Relaxed surfaces of PtNiSi2 (P21/m)

Miller indices refer to the conventional cell with roughly a = 5.4 Å, b = 3.5 Å, c = 5.8 Å, beta = 90.3°. A slab's termination, or an adsorbate's site, needn't be the most stable one. Unless it was free, the lattice is the bulk crystal's, which may come from another functional.

A (11-1) slab (6 Ni, 6 Pt and 12 Si atoms), relaxed in RPBE:
24
Lattice="6.4315 0 0 -1.963 6.6215 0 0 0 21.8656" pbc="T T F"
Ni 2.394 4.29 7.741
Si 0.215 3.803 7.907
Si 2.373 6.476 8.089
Si 1.971 0.576 8.336
Pt 4.816 5.373 8.282
Pt -0.433 1.549 8.402
Si 4.077 3.017 8.643
Ni 1.793 2.61 9.513
Ni 0.744 5.317 9.754
Si 4.903 4.981 10.634
Pt 3.003 6.529 10.747
Si 0.046 1.857 10.901
Si 2.517 0.754 10.965
Pt 4.028 2.704 11.118
Si 2.128 4.251 11.231
Ni -0.144 3.915 12.112
Ni 0.77 0.001 12.352
Si 2.955 6.215 13.222
Pt 2.996 1.061 13.463
Si 0.592 2.035 13.529
Pt 2.215 3.86 13.584
Si 4.659 2.756 13.776
Si 0.385 5.429 13.959
Ni 4.638 4.942 14.125

A (11-1) slab with H added as an adsorbate (1 H, 6 Ni, 6 Pt and 12 Si atoms), relaxed in RPBE with the first 15 atoms held:
25
Lattice="6.4315 0 0 -1.963 6.6215 0 0 0 21.8656" pbc="T T F"
Ni 2.394 4.29 6.491
Si 0.215 3.803 6.657
Si 2.373 6.476 6.839
Pt 4.816 5.373 7.032
Si 1.971 0.576 7.086
Pt -0.433 1.549 7.152
Si 4.077 3.017 7.393
Ni 1.793 2.61 8.263
Ni 0.744 5.317 8.504
Si 4.903 4.981 9.384
Pt 3.003 6.529 9.497
Si 2.517 0.754 9.715
Si 0.046 1.857 9.651
Pt 4.028 2.704 9.868
Si 2.128 4.251 9.981
Ni -0.138 3.915 10.861
Ni -1.185 6.616 11.122
Si 2.996 6.223 11.985
Pt 3.027 1.068 12.206
Si 0.609 2.045 12.283
Pt 2.232 3.863 12.336
Si 4.666 2.793 12.503
Si 0.391 5.44 12.632
Ni 4.641 4.961 13.006
H -0.45 5.042 13.994

A (11-1) slab with H added as an adsorbate (1 H, 6 Ni, 6 Pt and 12 Si atoms), relaxed in RPBE with the first 15 atoms held:
25
Lattice="6.4315 0 0 -1.963 6.6215 0 0 0 21.8656" pbc="T T F"
Ni 2.394 4.29 6.491
Si 0.215 3.803 6.657
Si 2.373 6.476 6.839
Pt 4.816 5.373 7.032
Si 1.971 0.576 7.086
Pt -0.433 1.549 7.152
Si 4.077 3.017 7.393
Ni 1.793 2.61 8.263
Ni 0.744 5.317 8.504
Si 4.903 4.981 9.384
Pt 3.003 6.529 9.497
Si 2.517 0.754 9.715
Si 0.046 1.857 9.651
Pt 4.028 2.704 9.868
Si 2.128 4.251 9.981
Ni -0.141 3.912 10.836
Ni -1.184 6.598 11.137
Si 2.969 6.18 11.962
Pt 3.035 1.07 12.224
Si 0.61 2.031 12.26
Pt 2.208 3.858 12.323
Si 4.717 2.739 12.55
Si 0.376 5.443 12.65
Ni 4.654 4.915 12.958
H 4.941 3.729 13.966

A (11-1) slab with CO added as an adsorbate (1 C, 6 Ni, 1 O, 6 Pt and 12 Si atoms), relaxed in RPBE with the first 15 atoms held:
26
Lattice="6.4315 0 0 -1.963 6.6215 0 0 0 21.8656" pbc="T T F"
Ni 2.394 4.29 6.491
Si 0.215 3.803 6.657
Si 2.373 6.476 6.839
Pt 4.816 5.373 7.032
Si 1.971 0.576 7.086
Pt -0.433 1.549 7.152
Si 4.077 3.017 7.393
Ni 1.793 2.61 8.263
Ni 0.744 5.317 8.504
Si 4.903 4.981 9.384
Pt 3.003 6.529 9.497
Si 2.517 0.754 9.715
Si 0.046 1.857 9.651
Pt 4.028 2.704 9.868
Si 2.128 4.251 9.981
Ni -0.187 3.944 10.93
Ni -1.166 6.597 11.116
Si 3.036 6.205 11.996
Pt 3.062 1.07 12.199
Si 0.641 2.016 12.313
Pt 2.247 3.844 12.325
Si 4.703 2.79 12.44
Si 0.461 5.459 12.656
Ni 4.729 4.989 13.068
C 4.782 5.005 14.847
O 4.817 4.994 16.003
